Relaxed crystal structures

Mo10Si5P (I422), relaxed in r2SCAN:
{"group": "I422", "cell": {"a": 9.617, "c": 4.886}, "sites": [["Mo", "4c", 0, 0.5, 0], ["Mo", "16k", 0.0764, 0.2223, 0.2524], ["Si", "2a", 0, 0, 0], ["Si", "8j", 0.1671, 0.6671, 0.25], ["P", "2b", 0, 0, 0.5]]}

Mo2SiP (P-6m2), relaxed in r2SCAN:
{"group": "P-6m2", "cell": {"a": 3.193, "c": 6.616}, "sites": [["Mo", "2g", 0, 0, 0.2578], ["Si", "1c", "1/3", "2/3", 0], ["P", "1d", "1/3", "2/3", 0.5]]}

Mo5SiP4 (P-6m2), relaxed in r2SCAN:
{"group": "P-6m2", "cell": {"a": 3.222, "c": 16.124}, "sites": [["Mo", "2g", 0, 0, 0.1048], ["Mo", "2g", 0, 0, 0.3023], ["Mo", "1b", 0, 0, 0.5], ["Si", "1c", "1/3", "2/3", 0], ["P", "2h", "1/3", "2/3", 0.2022], ["P", "2h", "1/3", "2/3", 0.4011]]}

W5Si9P (I4mm), relaxed in r2SCAN:
{"group": "I4mm", "cell": {"a": 3.207, "c": 39.097}, "sites": [["W", "2a", 0, 0, 0], ["W", "2a", 0, 0, 0.1994], ["W", "2a", 0, 0, 0.3997], ["W", "2a", 0, 0, 0.5983], ["W", "2a", 0, 0, 0.7996], ["P", "2a", 0, 0, 0.0661], ["Si", "2a", 0, 0, 0.1339], ["Si", "2a", 0, 0, 0.2666], ["Si", "2a", 0, 0, 0.3325], ["Si", "2a", 0, 0, 0.4659], ["Si", "2a", 0, 0, 0.5313], ["Si", "2a", 0, 0, 0.6668], ["Si", "2a", 0, 0, 0.7328], ["Si", "2a", 0, 0, 0.8663], ["Si", "2a", 0, 0, 0.9322]]}

TaW4Si9P (I4mm), relaxed in r2SCAN:
{"group": "I4mm", "cell": {"a": 3.218, "c": 39.33}, "sites": [["W", "2a", 0, 0, 0], ["W", "2a", 0, 0, 0.2022], ["W", "2a", 0, 0, 0.4007], ["Ta", "2a", 0, 0, 0.5994], ["W", "2a", 0, 0, 0.8014], ["P", "2a", 0, 0, 0.0676], ["Si", "2a", 0, 0, 0.1364], ["Si", "2a", 0, 0, 0.2686], ["Si", "2a", 0, 0, 0.3341], ["Si", "2a", 0, 0, 0.4668], ["Si", "2a", 0, 0, 0.5318], ["Si", "2a", 0, 0, 0.669], ["Si", "2a", 0, 0, 0.7348], ["Si", "2a", 0, 0, 0.8678], ["Si", "2a", 0, 0, 0.9333]]}

Ni4Si3P (Pm), relaxed in r2SCAN:
{"group": "Pm", "cell": {"a": 5.1, "b": 3.332, "c": 5.615, "beta": 89.94}, "sites": [["Ni", "1a", 0.008, 0, 0.188], ["Ni", "1b", 0.4912, 0.5, 0.684], ["Ni", "1b", 0.9958, 0.5, 0.7971], ["Ni", "1a", 0.5026, 0, 0.3069], ["P", "1a", 0.1786, 0, 0.5706], ["Si", "1b", 0.3223, 0.5, 0.0735], ["Si", "1b", 0.8165, 0.5, 0.409], ["Si", "1a", 0.6827, 0, 0.9143]]}

Co4Si7P (P-43m), relaxed in r2SCAN:
{"group": "P-43m", "cell": {"a": 5.302}, "sites": [["Co", "4e", 0.245, 0.245, 0.245], ["P", "1a", 0, 0, 0], ["Si", "1b", 0.5, 0.5, 0.5], ["Si", "3c", 0, 0.5, 0.5], ["Si", "3d", 0.5, 0, 0]]}

Co2Si3P (P-4m2), relaxed in r2SCAN:
{"group": "P-4m2", "cell": {"a": 3.746, "c": 5.294}, "sites": [["Co", "2g", 0, 0.5, 0.242], ["P", "1a", 0, 0, 0], ["Si", "1b", 0.5, 0.5, 0], ["Si", "1c", 0.5, 0.5, 0.5], ["Si", "1d", 0, 0, 0.5]]}

Co5Si9P (I-4), relaxed in r2SCAN:
{"group": "I-4", "cell": {"a": 8.4, "c": 5.288}, "sites": [["Co", "2c", 0, 0.5, 0.25], ["Co", "8g", 0.1957, 0.9034, 0.2414], ["P", "2a", 0, 0, 0], ["Si", "2b", 0, 0, 0.5], ["Si", "8g", 0.2013, 0.3991, 0.001], ["Si", "8g", 0.1951, 0.3961, 0.5025]]}

Co4AlSi6P (P-43m), relaxed in r2SCAN:
{"group": "P-43m", "cell": {"a": 5.34}, "sites": [["Co", "4e", 0.2393, 0.2393, 0.2393], ["P", "1a", 0, 0, 0], ["Al", "1b", 0.5, 0.5, 0.5], ["Si", "3c", 0, 0.5, 0.5], ["Si", "3d", 0.5, 0, 0]]}

TaSiP (P4/nmm), relaxed in r2SCAN:
{"group": "P4/nmm", "origin": 2, "cell": {"a": 3.425, "c": 7.713}, "sites": [["Ta", "2c", 0.25, 0.25, 0.2648], ["Si", "2a", 0.75, 0.25, 0], ["P", "2c", 0.25, 0.25, 0.6073]]}

Co5Si9P (R3m), relaxed in r2SCAN:
{"group": "R3m", "cell": {"a": 3.751, "c": 46.025}, "sites": [["Co", "3a", 0, 0, 0], ["Co", "3a", 0, 0, 0.1993], ["Co", "3a", 0, 0, 0.3978], ["Co", "3a", 0, 0, 0.5996], ["Co", "3a", 0, 0, 0.799], ["P", "3a", 0, 0, 0.0488], ["Si", "3a", 0, 0, 0.1493], ["Si", "3a", 0, 0, 0.2492], ["Si", "3a", 0, 0, 0.3476], ["Si", "3a", 0, 0, 0.4491], ["Si", "3a", 0, 0, 0.5494], ["Si", "3a", 0, 0, 0.6491], ["Si", "3a", 0, 0, 0.7499], ["Si", "3a", 0, 0, 0.8492], ["Si", "3a", 0, 0, 0.9494]]}

Co5Si9P (P-1), relaxed in r2SCAN:
{"group": "P-1", "cell": {"a": 8.391, "b": 8.38, "c": 6.499, "alpha": 121.09, "beta": 75.09, "gamma": 89.96}, "sites": [["Co", "2i", 0.8954, 0.9455, 0.2493], ["Co", "2i", 0.5083, 0.7519, 0.2436], ["Co", "2i", 0.1068, 0.543, 0.2424], ["Co", "2i", 0.6992, 0.3489, 0.2519], ["Co", "2i", 0.2949, 0.1534, 0.2431], ["P", "2i", 0.7513, 0.7507, 0.002], ["Si", "2i", 0.3538, 0.5547, -0.001], ["Si", "2i", 0.9464, 0.352, 0.0002], ["Si", "2i", 0.5527, 0.1471, 0.0017], ["Si", "2i", 0.1456, 0.9467, -0.0006], ["Si", "2i", 0.6492, 0.9517, 0.5116], ["Si", "2i", 0.2542, 0.7505, 0.4956], ["Si", "2i", 0.8538, 0.5459, 0.4912], ["Si", "2i", 0.4479, 0.3489, 0.4999], ["Si", "2i", 0.0467, 0.1521, 0.4999]]}
